Relaxed crystal structures

Th3Pd4 (R-3), relaxed in r2SCAN:
{"group": "R-3", "cell": {"a": 13.84, "c": 5.761}, "sites": [["Th", "18f", 0.0403, 0.2094, 0.2374], ["Pd", "3a", 0, 0, 0], ["Pd", "3b", 0, 0, 0.5], ["Pd", "18f", 0.0517, 0.4444, 0.3796]]}

Th3Pd5 (P-62m), relaxed in r2SCAN:
{"group": "P-62m", "cell": {"a": 7.195, "c": 3.904}, "sites": [["Th", "3g", 0.352, 0, 0.5], ["Pd", "3f", 0.768, 0, 0], ["Pd", "2c", "1/3", "2/3", 0]]}

Th2PaPd5 (Amm2), relaxed in r2SCAN:
{"group": "Amm2", "cell": {"a": 3.832, "b": 12.166, "c": 7.327}, "sites": [["Pa", "2b", 0.5, 0, 0.352], ["Th", "4e", 0.5, 0.1812, 0.8316], ["Pd", "2a", 0, 0, 0.7921], ["Pd", "4d", 0, 0.381, 0.6318], ["Pd", "4d", 0, 0.3458, 0.0078]]}

Th3Pd2 (R-3), relaxed in r2SCAN:
{"group": "R-3", "cell": {"a": 9.126, "c": 16.179}, "sites": [["Th", "3a", 0, 0, 0], ["Th", "6c", 0, 0, 0.2226], ["Th", "18f", 0.0996, 0.4248, 0.0667], ["Pd", "18f", 0.293, 0.2494, 0.1049]]}

YTh2Pd2 (R-3), relaxed in r2SCAN:
{"group": "R-3", "cell": {"a": 9.09, "c": 16.255}, "sites": [["Y", "3a", 0, 0, 0], ["Y", "6c", 0, 0, 0.2101], ["Th", "18f", 0.0971, 0.4102, 0.0706], ["Pd", "18f", 0.3081, 0.2557, 0.1004]]}

Th3Pd3Au (R-3), relaxed in PBE:
{"group": "R-3", "cell": {"a": 13.854, "c": 5.959}, "sites": [["Th", "18f", 0.0411, 0.2149, 0.238], ["Au", "3a", 0, 0, 0], ["Au", "3b", 0, 0, 0.5], ["Pd", "18f", 0.0545, 0.4458, 0.3814]]}

Th3Pd3Hg (R-3), relaxed in PBE:
{"group": "R-3", "cell": {"a": 14.059, "c": 5.951}, "sites": [["Th", "18f", 0.0423, 0.2226, 0.2349], ["Hg", "3a", 0, 0, 0], ["Hg", "3b", 0, 0, 0.5], ["Pd", "18f", 0.0591, 0.4487, 0.3875]]}

Th6Pd5Au3 (R3), relaxed in PBE:
{"group": "R3", "cell": {"a": 13.841, "c": 5.996}, "sites": [["Th", "9b", 0.0422, 0.2008, 0.2374], ["Th", "9b", 0.9568, 0.7856, 0.7593], ["Pd", "3a", 0, 0, -0.0213], ["Pd", "3a", 0, 0, 0.5057], ["Au", "9b", 0.0569, 0.4472, 0.3887], ["Pd", "9b", 0.9466, 0.5555, 0.6209]]}

Th6Pd5Au3 (R3), relaxed in r2SCAN:
{"group": "R3", "cell": {"a": 13.813, "c": 5.955}, "sites": [["Th", "9b", 0.0417, 0.2006, 0.2374], ["Th", "9b", 0.9573, 0.7856, 0.7598], ["Pd", "3a", 0, 0, -0.023], ["Pd", "3a", 0, 0, 0.505], ["Au", "9b", 0.0567, 0.447, 0.3888], ["Pd", "9b", 0.9475, 0.5558, 0.6221]]}

Th6Pd5Ag3 (R3), relaxed in r2SCAN:
{"group": "R3", "cell": {"a": 13.729, "c": 6.106}, "sites": [["Th", "9b", 0.0423, 0.1924, 0.2374], ["Th", "9b", 0.9547, 0.7801, 0.7618], ["Pd", "3a", 0, 0, -0.0436], ["Pd", "3a", 0, 0, 0.517], ["Ag", "9b", 0.0529, 0.4413, 0.3912], ["Pd", "9b", 0.9509, 0.5543, 0.629]]}
